Relaxed point defects in SiSe2 (I-42d)

Each is one defect in a periodic cell, named by the atoms that it adds and removes. Nearby atoms may have rearranged, and its site needn't be the most stable one. Unless it was free, the lattice is the bulk crystal's, which may come from another functional.

One Se vacancy (Se31Si16, charge +2), relaxed in r2SCAN+rVV10:
47
Lattice="-11.5663 0 0 0 -11.5663 0 -5.7832 -5.7832 9.1718" pbc="T T T"
Si -11.544 -5.838 0.12
Si -5.772 -5.826 0.055
Se -1.397 -1.526 0.882
Se -4.393 -10.127 1.15
Se -10.169 -4.349 1.14
Se -4.427 -4.343 1.149
Se -7.118 -1.404 1.08
Se -7.128 -7.275 1.21
Se -1.374 -7.18 1.4
Si -11.551 -2.854 2.149
Si -5.771 -2.857 2.24
Si -5.774 -8.728 2.319
Se -10.168 -12.971 3.26
Si -11.99 -7.913 3.321
Se -9.801 -7.386 3.346
Se -4.338 -13.042 3.38
Se -7.268 -4.17 3.368
Se -13.007 -4.146 3.355
Se -7.171 -10.094 3.529
Se -4.325 -7.444 3.531
Se -12.845 -10.007 3.58
Si -8.734 -14.337 4.438
Si -2.89 -14.383 4.506
Si -2.986 -8.91 4.651
Si -8.583 -8.798 4.736
Se -13.065 -7.371 5.617
Se -4.222 -4.358 5.575
Se -10.109 -4.233 5.562
Se -13.132 -13.01 5.748
Se -7.36 -13.033 5.704
Se -4.32 -10.228 5.888
Se -10.012 -10.106 5.89
Se -7.275 -7.084 5.853
Si -14.363 -5.658 6.739
Si -8.773 -5.541 6.805
Si -8.676 -11.65 6.947
Si -14.51 -11.694 7.006
Se -7.084 -16.013 7.9
Se -12.954 -15.915 7.938
Se -10.118 -7.01 7.915
Se -10.125 -12.985 8.078
Se -13.042 -10.3 8.081
Se -7.218 -10.326 8.089
Si -6.218 -6.542 8.145
Se -15.938 -13.065 8.177
Se -15.585 -7.039 8.153
Si -11.556 -17.291 9.139

One Se vacancy (Se31Si16, charge -2), relaxed in r2SCAN+rVV10:
47
Lattice="-11.5663 0 0 0 -11.5663 0 -5.7832 -5.7832 9.1718" pbc="T T T"
Si -5.794 -5.786 0.002
Si -0.062 -5.766 0.036
Si -11.226 -11.465 0.224
Se -1.294 -1.497 1.046
Se -4.496 -10.126 1.145
Se -7.159 -7.224 1.137
Se -10.225 -4.332 1.146
Se -7.146 -1.474 1.146
Se -4.443 -4.353 1.165
Se -1.368 -7.097 1.261
Si -11.361 -8.764 1.998
Si -5.839 -8.686 2.303
Si -11.599 -2.875 2.262
Si -5.785 -2.891 2.306
Se -12.983 -10.007 3.295
Se -10.134 -13.098 3.439
Se -4.306 -13.113 3.415
Se -7.35 -9.986 3.406
Se -4.373 -7.382 3.461
Se -10.189 -7.253 3.524
Se -12.975 -4.239 3.491
Se -7.23 -4.227 3.465
Si -14.397 -8.755 4.505
Si -8.695 -14.435 4.6
Si -8.742 -8.562 4.586
Si -14.452 -2.911 4.597
Se -13.087 -7.247 5.622
Se -7.34 -12.999 5.742
Se -4.225 -10.159 5.71
Se -10.042 -10.106 5.72
Se -4.228 -4.367 5.721
Se -13.12 -13.026 5.763
Se -7.328 -7.246 5.808
Se -9.99 -4.353 5.762
Si -14.496 -5.924 6.837
Si -14.496 -11.6 6.896
Si -8.682 -11.524 6.873
Si -8.588 -5.717 6.97
Se -15.975 -7.245 7.825
Se -13.131 -16.067 8.047
Se -10.101 -12.896 8.042
Se -13.033 -10.234 8.026
Se -7.209 -10.179 7.973
Se -10.126 -7.092 8.022
Se -7.154 -16.012 8.132
Se -15.943 -12.927 8.066
Si -11.61 -5.788 9.155

One Se vacancy (Se31Si16, charge +1, atomic moments summing to 0.5 μB), loosely relaxed in r2SCAN+rVV10:
47
Lattice="-11.5663 0 0 0 -11.5663 0 -5.7832 -5.7832 9.1718" pbc="T T T"
Si -5.75 -5.791 0.027
Si -11.584 -5.79 0.053
Se -10.243 -4.307 1.134
Se -7.1 -1.426 1.123
Se -4.38 -10.13 1.16
Se -7.084 -7.263 1.168
Se -1.385 -7.248 1.194
Se -4.406 -4.339 1.161
Se -1.386 -1.35 1.17
Si -11.606 -2.858 2.249
Si -5.747 -8.711 2.319
Si -5.761 -2.878 2.278
Si -12.021 -7.886 3.175
Se -9.817 -7.375 3.209
Se -10.144 -13.02 3.322
Se -4.335 -13.088 3.449
Se -13.005 -4.211 3.438
Se -7.254 -4.202 3.401
Se -7.166 -10.083 3.483
Se -12.888 -9.978 3.48
Se -4.314 -7.397 3.514
Si -8.714 -14.379 4.49
Si -2.899 -14.444 4.58
Si -2.934 -8.833 4.637
Si -8.608 -8.737 4.621
Se -13.044 -7.284 5.611
Se -10.086 -4.268 5.62
Se -7.352 -13.02 5.717
Se -4.224 -4.378 5.689
Se -13.12 -13.026 5.758
Se -4.274 -10.208 5.822
Se -10.023 -10.091 5.766
Se -7.322 -7.154 5.791
Si -14.365 -5.727 6.832
Si -8.75 -5.628 6.817
Si -8.685 -11.58 6.887
Si -14.476 -11.647 6.971
Se -7.101 -16.091 7.96
Se -12.982 -15.928 8.024
Se -10.113 -12.936 8.028
Se -7.23 -10.246 8.029
Se -10.127 -7.054 7.951
Se -15.927 -12.988 8.134
Se -13.025 -10.255 8.07
Se -15.619 -7.192 8.064
Si -6.254 -6.632 8.303
Si -11.547 -17.306 9.166

One Se vacancy (Se31Si16, charge -1, atomic moments summing to 0.6 μB), relaxed in r2SCAN+rVV10:
47
Lattice="-11.5663 0 0 0 -11.5663 0 -5.7832 -5.7832 9.1718" pbc="T T T"
Si -5.781 -5.791 0.014
Si -0.028 -5.802 0.028
Si -11.435 -11.306 0.213
Se -4.457 -10.128 1.148
Se -7.136 -1.465 1.133
Se -1.306 -1.404 1.096
Se -7.142 -7.23 1.155
Se -1.329 -7.249 1.179
Se -10.235 -4.338 1.15
Se -4.431 -4.347 1.165
Si -11.482 -8.938 2.037
Si -5.803 -8.689 2.304
Si -5.778 -2.883 2.299
Si -11.583 -2.849 2.259
Se -10.119 -13.084 3.424
Se -4.325 -13.093 3.427
Se -13.049 -10.07 3.379
Se -7.254 -10.04 3.431
Se -10.163 -7.437 3.358
Se -4.346 -7.35 3.448
Se -12.994 -4.22 3.433
Se -7.222 -4.229 3.447
Si -8.689 -14.447 4.577
Si -14.417 -8.697 4.556
Si -8.707 -8.664 4.561
Si -2.89 -2.892 4.577
Se -13.12 -13.012 5.744
Se -7.347 -13.016 5.747
Se -10.037 -10.13 5.733
Se -7.34 -7.256 5.746
Se -13.093 -7.22 5.694
Se -10.017 -4.385 5.685
Se -4.233 -4.345 5.713
Se -4.222 -10.087 5.774
Si -14.47 -11.575 6.9
Si -8.684 -11.551 6.895
Si -14.474 -5.821 6.875
Si -8.641 -5.764 6.901
Se -13.051 -16.006 8.034
Se -7.244 -15.96 8.047
Se -15.911 -12.93 8.047
Se -10.108 -12.92 8.049
Se -13.006 -10.227 8.037
Se -7.218 -10.209 8.026
Se -15.94 -7.058 8.042
Se -10.121 -7.113 8.025
Si -11.586 -5.779 9.162

One Si vacancy (Se32Si15, charge -4), relaxed in r2SCAN+rVV10:
47
Lattice="-11.5663 0 0 0 -11.5663 0 -5.7832 -5.7832 9.1718" pbc="T T T"
Si -11.58 -5.792 0.032
Se -1.377 -1.536 1.035
Se -10.273 -10.099 1.07
Se -7.132 -7.255 1.12
Se -4.437 -4.329 1.129
Se -7.121 -1.44 1.143
Se -4.421 -10.141 1.176
Se -1.315 -7.209 1.209
Se -10.275 -4.372 1.199
Si -11.398 -8.721 2.221
Si -11.756 -2.847 2.198
Si -5.786 -8.703 2.298
Si -5.78 -2.871 2.299
Se -10.138 -13.124 3.314
Se -12.998 -9.999 3.366
Se -7.279 -9.995 3.429
Se -7.218 -4.222 3.437
Se -4.312 -13.151 3.461
Se -4.359 -7.348 3.45
Se -10.16 -7.272 3.562
Se -12.951 -4.279 3.585
Si -8.766 -2.885 4.529
Si -14.39 -8.682 4.556
Si -8.671 -8.595 4.614
Si -14.461 -2.976 4.635
Se -13.07 -7.184 5.592
Se -10.067 -4.388 5.594
Se -7.368 -13.055 5.71
Se -13.131 -12.99 5.725
Se -10.011 -10.133 5.715
Se -4.227 -10.087 5.732
Se -7.332 -7.228 5.81
Se -4.214 -4.361 5.84
Si -14.488 -11.562 6.869
Si -8.661 -11.575 6.853
Si -8.609 -5.601 6.938
Si -14.48 -5.946 6.97
Se -12.953 -16.035 7.958
Se -15.916 -12.916 8.013
Se -10.104 -12.914 8.041
Se -13.032 -10.216 8.039
Se -7.218 -10.232 7.991
Se -10.122 -7.078 7.963
Se -7.246 -16.017 8.078
Se -15.801 -7.111 8.146
Si -11.546 -5.782 9.135
Si -11.57 -11.566 9.168

One Si vacancy (Se32Si15, charge -3, atomic moments summing to 0.6 μB), relaxed in r2SCAN+rVV10:
47
Lattice="-11.5663 0 0 0 -11.5663 0 -5.7832 -5.7832 9.1718" pbc="T T T"
Si -5.781 -5.785 0.002
Si -0.014 -5.791 0.011
Se -10.247 -10.085 0.999
Se -1.352 -1.503 1.024
Se -7.139 -7.243 1.132
Se -4.416 -4.339 1.128
Se -4.425 -10.136 1.196
Se -1.346 -7.209 1.173
Se -10.268 -4.372 1.18
Se -7.115 -1.445 1.156
Si -11.484 -8.748 2.175
Si -11.724 -2.847 2.187
Si -5.795 -8.689 2.303
Si -5.76 -2.883 2.293
Se -10.128 -13.145 3.333
Se -4.296 -13.144 3.446
Se -13.022 -10.018 3.376
Se -7.28 -10.005 3.429
Se -4.348 -7.342 3.449
Se -7.206 -4.223 3.434
Se -10.177 -7.335 3.478
Se -12.95 -4.275 3.554
Si -8.741 -2.899 4.543
Si -14.4 -8.67 4.571
Si -8.686 -8.621 4.608
Si -14.449 -2.964 4.621
Se -10.038 -4.412 5.621
Se -7.352 -13.055 5.713
Se -13.125 -12.995 5.729
Se -10.026 -10.143 5.712
Se -4.233 -10.078 5.738
Se -13.084 -7.191 5.665
Se -7.346 -7.236 5.798
Se -4.221 -4.345 5.826
Si -8.668 -11.584 6.848
Si -14.479 -11.554 6.867
Si -14.49 -5.887 6.988
Si -8.599 -5.639 6.968
Se -12.95 -16.022 7.984
Se -15.914 -12.91 7.999
Se -10.11 -12.919 8.033
Se -13.022 -10.22 8.041
Se -7.226 -10.234 7.984
Se -10.116 -7.087 7.989
Se -7.254 -15.967 8.1
Se -15.822 -7.066 8.207
Si -11.543 -5.782 9.162

One interstitial Se atom (Se33Si16, charge -2), loosely relaxed in r2SCAN+rVV10:
49
Lattice="-11.5663 0 0 0 -11.5663 0 -5.7832 -5.7832 9.1718" pbc="T T T"
Si -11.549 -11.526 0.048
Se -4.548 -4.406 0.956
Se -7.167 -1.386 0.994
Se -4.468 -10.057 1.054
Se -10.122 -10.148 1.185
Se -10.374 -4.303 1.197
Se -1.384 -1.372 1.17
Se -7.249 -7.169 1.363
Se -12.501 -7.055 2.056
Si -5.865 -2.933 2.095
Si -5.798 -8.645 2.28
Si -11.629 -2.843 2.338
Si -11.365 -8.841 2.601
Se -4.442 -13.129 3.246
Se -4.203 -7.396 3.347
Se -7.364 -4.198 3.271
Se -10.212 -13.036 3.499
Se -7.088 -10.052 3.517
Se -13.112 -4.17 3.477
Se -12.839 -10.208 3.677
Se -9.969 -7.476 3.732
Si -8.651 -14.349 4.533
Si -3.105 -2.878 4.524
Si -14.361 -8.76 4.553
Si -8.441 -8.726 4.809
Se -7.195 -12.942 5.501
Se -4.258 -10.141 5.586
Se -4.382 -4.408 5.663
Se -9.952 -4.262 5.715
Se -13.368 -13.071 5.75
Se -13.132 -7.248 5.777
Se -7.165 -7.045 5.751
Se -9.822 -10.152 5.92
Si -14.521 -5.772 6.833
Si -14.668 -11.587 6.936
Si -8.242 -11.408 6.937
Si -8.588 -5.674 6.88
Se -10.84 -13.064 7.635
Se -6.718 -9.856 7.597
Se -13.031 -15.949 7.89
Se -10.069 -7.052 7.964
Se -7.189 -15.897 8.111
Se -13.258 -10.225 8.09
Se -15.91 -7.113 8.056
Se -16.068 -12.894 8.153
Se -8.226 -12.498 8.91
Si -11.774 -11.699 9.046
Si -11.579 -5.718 9.063
Si -6.097 -11.486 9.155

One interstitial Se atom (Se33Si16, charge -1, atomic moments summing to 0.6 μB), loosely relaxed in r2SCAN+rVV10:
49
Lattice="-11.5663 0 0 0 -11.5663 0 -5.7832 -5.7832 9.1718" pbc="T T T"
Si -11.461 -11.527 0.137
Si -11.349 -5.739 0.142
Se -4.608 -4.457 0.882
Se -7.209 -1.402 0.999
Se -4.563 -10 1.079
Se -1.25 -1.446 1.23
Se -10.054 -10.143 1.302
Se -1.051 -7.16 1.439
Se -7.367 -7.113 1.385
Se -10.056 -4.309 1.376
Si -5.852 -2.938 2.055
Si -5.881 -8.56 2.289
Si -11.501 -2.892 2.422
Si -11.342 -8.695 2.528
Se -4.353 -13.165 3.114
Se -4.279 -7.28 3.319
Se -7.216 -4.2 3.386
Se -12.936 -10.033 3.485
Se -7.172 -9.965 3.533
Se -13.025 -4.254 3.46
Se -10.108 -13.064 3.586
Se -10.054 -7.365 3.819
Si -3.062 -2.929 4.416
Si -2.907 -8.677 4.506
Si -8.515 -14.352 4.62
Si -8.527 -8.691 4.868
Se -13.354 -12.942 5.48
Se -7.029 -12.899 5.512
Se -4.351 -10.098 5.544
Se -13.177 -7.228 5.715
Se -4.364 -4.353 5.655
Se -9.832 -4.224 5.831
Se -7.164 -7.154 5.901
Se -9.76 -10.209 6.043
Si -14.625 -11.531 6.777
Si -14.524 -5.746 6.819
Si -8.194 -11.598 7.035
Si -8.536 -5.692 7.004
Se -11.249 -12.986 7.484
Se -13.04 -15.935 7.871
Se -15.88 -12.953 8.048
Se -13.362 -10.116 8.008
Se -10.072 -7.035 8.046
Se -6.803 -10.099 8.065
Se -15.874 -7.091 8.075
Se -7.127 -15.924 8.226
Se -8.891 -12.951 8.623
Si -11.973 -11.611 9.038
Si -11.627 -17.271 9.086

One interstitial Si atom (Se32Si17, charge +4), relaxed in r2SCAN+rVV10:
49
Lattice="-11.5663 0 0 0 -11.5663 0 -5.7832 -5.7832 9.1718" pbc="T T T"
Si -2.884 -2.9 -0.001
Si -5.819 -11.549 0.126
Si -11.518 -5.799 0.135
Se -4.375 -10.141 1.148
Se -1.406 -7.207 1.145
Se -7.13 -1.515 1.149
Se -10.282 -10.216 1.188
Se -7.072 -7.133 1.162
Se -10.202 -4.275 1.161
Se -4.343 -4.326 1.247
Se -1.434 -1.479 1.258
Si -11.604 -8.666 2.289
Si -5.748 -8.67 2.275
Si -5.767 -2.77 2.448
Si -11.569 -3.024 2.458
Se -7.24 -10.042 3.331
Se -10.117 -7.288 3.347
Se -13.015 -10.021 3.447
Se -4.322 -7.318 3.43
Se -10.17 -13.106 3.472
Se -4.269 -13.04 3.525
Se -13.06 -4.323 3.542
Se -7.17 -4.244 3.468
Si -8.672 -8.663 4.448
Si -2.904 -8.677 4.597
Si -8.663 -2.886 4.575
Si -14.454 -14.462 4.707
Se -10.086 -10.056 5.629
Se -7.253 -7.285 5.634
Se -7.325 -12.949 5.687
Se -4.271 -10.136 5.723
Se -10.005 -4.387 5.69
Se -13.084 -13.023 5.821
Se -13.112 -7.257 5.758
Se -4.266 -4.334 5.814
Si -8.797 -11.55 6.719
Si -8.54 -5.788 6.726
Si -14.463 -11.538 6.879
Si -14.467 -5.817 6.891
Se -7.237 -10.123 7.912
Se -10.093 -7.22 7.917
Se -12.915 -16.054 7.983
Se -7.291 -15.979 8.017
Se -15.987 -12.869 8.001
Se -10.047 -12.925 8.009
Se -12.992 -10.16 8.003
Se -15.925 -7.181 8.036
Si -11.578 -11.603 9.021
Si -5.777 -5.737 9.046

One interstitial Si atom (Se32Si17, charge +3, atomic moments summing to 0.6 μB), relaxed in r2SCAN+rVV10:
49
Lattice="-11.5663 0 0 0 -11.5663 0 -5.7832 -5.7832 9.1718" pbc="T T T"
Si -11.5 -5.727 0.047
Si -5.845 -0.053 0.043
Si -2.885 -2.907 0.853
Se -4.484 -10.165 1.134
Se -10.097 -10.033 1.102
Se -7.254 -7.319 1.093
Se -1.298 -7.181 1.139
Se -10.065 -4.286 1.102
Se -7.276 -1.505 1.091
Se -4.717 -4.589 1.339
Se -1.066 -1.209 1.33
Si -5.848 -8.715 2.278
Si -11.502 -8.631 2.28
Si -11.35 -2.886 2.326
Si -5.99 -2.894 2.328
Se -4.213 -13.164 3.07
Se -13.134 -4.179 3.064
Se -12.97 -10.008 3.36
Se -4.377 -7.339 3.363
Se -7.255 -10.067 3.46
Se -10.08 -7.279 3.451
Se -10.094 -13.106 3.631
Se -7.233 -4.24 3.636
Si -2.89 -8.674 4.476
Si -2.886 -2.89 4.51
Si -8.674 -8.673 4.583
Si -8.672 -14.458 4.794
Se -13.104 -13.021 5.632
Se -4.255 -10.14 5.593
Se -13.093 -7.217 5.601
Se -4.232 -4.326 5.627
Se -10.077 -10.079 5.744
Se -7.276 -7.281 5.757
Se -7.304 -12.951 5.855
Se -10.038 -4.406 5.858
Si -14.499 -11.569 6.759
Si -14.416 -5.786 6.762
Si -8.753 -11.505 6.908
Si -8.59 -5.836 6.911
Se -12.944 -16.053 7.941
Se -15.984 -12.866 7.93
Se -13.02 -10.241 7.897
Se -15.899 -7.11 7.896
Se -7.233 -15.958 8.041
Se -10.09 -12.946 8.049
Se -7.297 -10.085 8.149
Se -10.053 -7.249 8.142
Si -17.176 -17.189 9.03
Si -11.736 -11.725 9.026

Se in place of one Si atom (Se33Si15, charge +2), relaxed in r2SCAN+rVV10:
48
Lattice="-11.5663 0 0 0 -11.5663 0 -5.7832 -5.7832 9.1718" pbc="T T T"
Si -11.547 -5.784 0.023
Si -5.782 -5.779 0.009
Se -4.447 -10.132 1.133
Se -7.149 -7.23 1.13
Se -1.358 -7.243 1.136
Se -7.141 -1.447 1.118
Se -10.149 -4.366 1.17
Se -4.433 -4.339 1.161
Se -1.382 -1.586 1.229
Se -10.129 -10.071 1.277
Si -5.802 -8.679 2.261
Si -11.453 -2.933 2.346
Si -5.785 -2.878 2.28
Si -11.601 -8.629 2.358
Se -4.347 -13.06 3.42
Se -13.005 -10.054 3.448
Se -7.301 -10.05 3.358
Se -10.094 -7.313 3.449
Se -4.368 -7.329 3.434
Se -13.071 -4.19 3.355
Se -7.212 -4.237 3.444
Se -10.115 -13.076 3.497
Si -8.64 -14.449 4.585
Si -2.913 -14.392 4.587
Si -8.676 -8.699 4.6
Si -2.928 -8.692 4.555
Se -13.112 -12.988 5.735
Se -10.018 -10.146 5.742
Se -7.31 -7.228 5.705
Se -10.044 -4.309 5.731
Se -4.246 -4.345 5.674
Se -7.294 -13.054 5.802
Se -4.267 -10.097 5.761
Se -13.131 -7.287 5.761
Si -8.734 -5.838 6.808
Si -14.412 -5.721 6.818
Si -14.462 -11.554 6.902
Si -8.663 -11.571 6.915
Se -7.332 -15.89 7.854
Se -15.836 -7.183 7.922
Se -12.998 -15.964 8.006
Se -10.11 -12.917 8.046
Se -12.995 -10.211 8.02
Se -7.203 -10.215 8.043
Se -10.105 -7.167 8.035
Se -15.888 -12.921 8.051
Si -11.569 -5.789 9.146
Se -5.806 -17.321 9.155

Se in place of one Si atom (Se33Si15, charge +1, atomic moments summing to 0.7 μB), relaxed in r2SCAN+rVV10:
48
Lattice="-11.5663 0 0 0 -11.5663 0 -5.7832 -5.7832 9.1718" pbc="T T T"
Se -4.45 -10.126 1.146
Se -7.136 -7.233 1.139
Se -1.35 -7.231 1.14
Se -7.136 -1.448 1.13
Se -10.203 -4.347 1.155
Se -4.445 -4.339 1.15
Se -1.454 -1.587 1.236
Se -10.088 -9.984 1.266
Si -5.789 -8.67 2.292
Si -11.568 -8.619 2.346
Si -11.548 -2.944 2.341
Si -5.79 -2.886 2.291
Se -10.148 -13.09 3.446
Se -4.337 -13.092 3.432
Se -12.988 -10.048 3.424
Se -7.24 -10.024 3.439
Se -4.337 -7.317 3.434
Se -13.048 -4.264 3.45
Se -7.225 -4.242 3.442
Se -10.1 -7.286 3.477
Si -2.889 -8.69 4.545
Si -2.911 -14.447 4.598
Si -8.667 -8.671 4.61
Si -8.673 -2.875 4.559
Se -13.112 -13.012 5.728
Se -7.331 -13.023 5.744
Se -10.019 -10.127 5.735
Se -4.232 -10.113 5.731
Se -13.078 -7.263 5.695
Se -7.319 -7.208 5.741
Se -4.253 -4.365 5.714
Se -10.05 -4.313 5.702
Si -14.403 -5.776 6.814
Si -8.732 -5.791 6.838
Si -14.452 -11.566 6.888
Si -8.673 -11.563 6.897
Se -7.354 -15.882 7.921
Se -15.784 -7.25 7.886
Se -13.012 -15.986 8.008
Se -15.893 -12.92 8.033
Se -10.112 -12.918 8.038
Se -13.006 -10.205 8.018
Se -7.215 -10.207 8.025
Se -10.117 -7.148 8.034
Se -17.341 -17.345 9.168
Si -17.343 -11.566 9.17
Si -11.571 -11.564 9.168
Si -11.573 -5.782 9.158

Si in place of one Se atom (Se31Si17, charge -2), loosely relaxed in r2SCAN+rVV10:
48
Lattice="-11.5663 0 0 0 -11.5663 0 -5.7832 -5.7832 9.1718" pbc="T T T"
Si -5.783 -5.794 0.004
Si -11.443 -11.433 0.125
Si -0.037 -5.834 0.054
Se -1.362 -1.504 1.011
Se -4.442 -10.128 1.144
Se -7.136 -7.248 1.138
Se -7.142 -1.425 1.138
Si -9.945 -10.15 1.169
Se -10.247 -4.345 1.151
Se -4.442 -4.344 1.159
Se -1.357 -7.201 1.253
Si -11.436 -8.817 2.18
Si -11.605 -2.84 2.234
Si -5.785 -8.682 2.309
Si -5.792 -2.872 2.284
Se -10.1 -13.047 3.332
Se -4.332 -13.091 3.421
Se -13.013 -10.02 3.435
Se -7.239 -4.222 3.414
Se -7.211 -10.005 3.486
Se -10.179 -7.318 3.5
Se -4.355 -7.331 3.458
Se -12.977 -4.201 3.476
Si -8.736 -2.882 4.54
Si -2.896 -14.445 4.589
Si -2.89 -8.71 4.576
Si -8.708 -8.63 4.576
Se -13.139 -12.988 5.749
Se -7.358 -13.04 5.712
Se -10.021 -10.14 5.718
Se -13.139 -7.219 5.699
Se -10.045 -4.342 5.689
Se -4.243 -4.319 5.727
Se -4.278 -10.117 5.768
Se -7.347 -7.251 5.781
Si -14.509 -11.563 6.913
Si -8.674 -11.571 6.866
Si -14.496 -5.811 6.888
Si -8.669 -5.747 6.906
Se -12.985 -16.008 7.964
Se -10.114 -12.923 8.03
Se -7.198 -10.252 7.994
Se -13.01 -10.224 8.038
Se -15.963 -7.126 7.958
Se -10.156 -7.141 7.993
Se -7.23 -16.002 8.054
Se -15.879 -12.955 8.109
Si -11.57 -5.778 9.14

Si in place of one Se atom (Se31Si17, charge -1, atomic moments summing to 0.3 μB), loosely relaxed in r2SCAN+rVV10:
48
Lattice="-11.5663 0 0 0 -11.5663 0 -5.7832 -5.7832 9.1718" pbc="T T T"
Si -11.482 -11.488 0.043
Si -5.785 -5.799 0.006
Si -0.024 -5.798 0.029
Se -10.225 -4.34 1.148
Se -1.347 -1.471 1.054
Se -7.149 -1.439 1.134
Si -9.968 -10.225 1.24
Se -4.459 -10.124 1.15
Se -7.141 -7.239 1.156
Se -1.333 -7.221 1.199
Se -4.45 -4.341 1.153
Si -11.468 -8.762 2.224
Si -11.595 -2.867 2.247
Si -5.789 -8.674 2.318
Si -5.787 -2.869 2.287
Se -10.129 -13.078 3.385
Se -4.331 -13.081 3.42
Se -13.012 -10.04 3.416
Se -13.003 -4.226 3.439
Se -7.24 -4.215 3.423
Se -7.207 -10.004 3.502
Se -10.172 -7.299 3.509
Se -4.331 -7.334 3.452
Si -8.704 -14.435 4.562
Si -14.436 -8.709 4.569
Si -8.7 -8.631 4.587
Si -2.901 -2.888 4.568
Se -13.13 -13.014 5.734
Se -7.35 -13.014 5.729
Se -10.026 -10.121 5.733
Se -4.236 -10.136 5.746
Se -13.119 -7.232 5.711
Se -10.035 -4.325 5.707
Se -4.242 -4.339 5.708
Se -7.345 -7.23 5.767
Si -14.475 -11.582 6.902
Si -8.684 -11.559 6.885
Si -14.487 -5.818 6.868
Si -8.667 -5.74 6.893
Se -15.978 -7.155 7.909
Se -13.019 -16.002 7.979
Se -7.238 -15.977 8.042
Se -10.113 -12.929 8.037
Se -13.019 -10.23 8.043
Se -7.217 -10.221 8.012
Se -10.139 -7.109 8.007
Se -15.907 -12.937 8.065
Si -11.587 -17.335 9.152
